Relaxed crystal structures

YNiO2 (C2/m), relaxed in r2SCAN+U:
{"group": "C2/m", "cell": {"a": 6.107, "b": 3.562, "c": 5.939, "beta": 107.72}, "sites": [["Y", "2a", 0, 0, 0], ["Ni", "2d", 0, 0.5, 0.5], ["O", "4i", 0.3871, 0, 0.1792]]}

NiFe2O4 (C2/m), relaxed in r2SCAN+U:
{"group": "C2/m", "cell": {"a": 10.25, "b": 11.946, "c": 5.894, "beta": 125.4}, "sites": [["Ni", "4g", 0, 0.1224, 0], ["Ni", "4e", 0.25, 0.25, 0], ["Fe", "4h", 0, 0.1261, 0.5], ["Fe", "4i", 0.728, 0, 0.9732], ["Fe", "8j", 0.3713, 0.1323, 0.6202], ["O", "4i", 0.9782, 0, 0.239], ["O", "4i", 0.4983, 0, 0.7504], ["O", "8j", 0.9978, 0.2396, 0.2516], ["O", "8j", 0.7535, 0.1227, 0.769], ["O", "8j", 0.7564, 0.1236, 0.2454]]}

NiFe2O4 (I212121), relaxed in HSE06:
{"group": "I2_12_12_1", "cell": {"a": 5.873, "b": 11.906, "c": 8.34}, "sites": [["Ni", "4a", -0.0018, 0, 0.25], ["Ni", "4b", 0.25, 0.8744, 0], ["Fe", "4b", 0.25, 0.6264, 0], ["Fe", "4c", 0, 0.25, 0.2274], ["Fe", "8d", 0.0039, 0.1176, 0.8714], ["O", "4c", 0, 0.25, 0.4773], ["O", "4c", 0, 0.25, 0.9979], ["O", "8d", 0.9927, 0.0103, 0.4982], ["O", "8d", 0.2329, 0.1265, 0.2516], ["O", "8d", 0.7583, 0.1281, 0.2578]]}
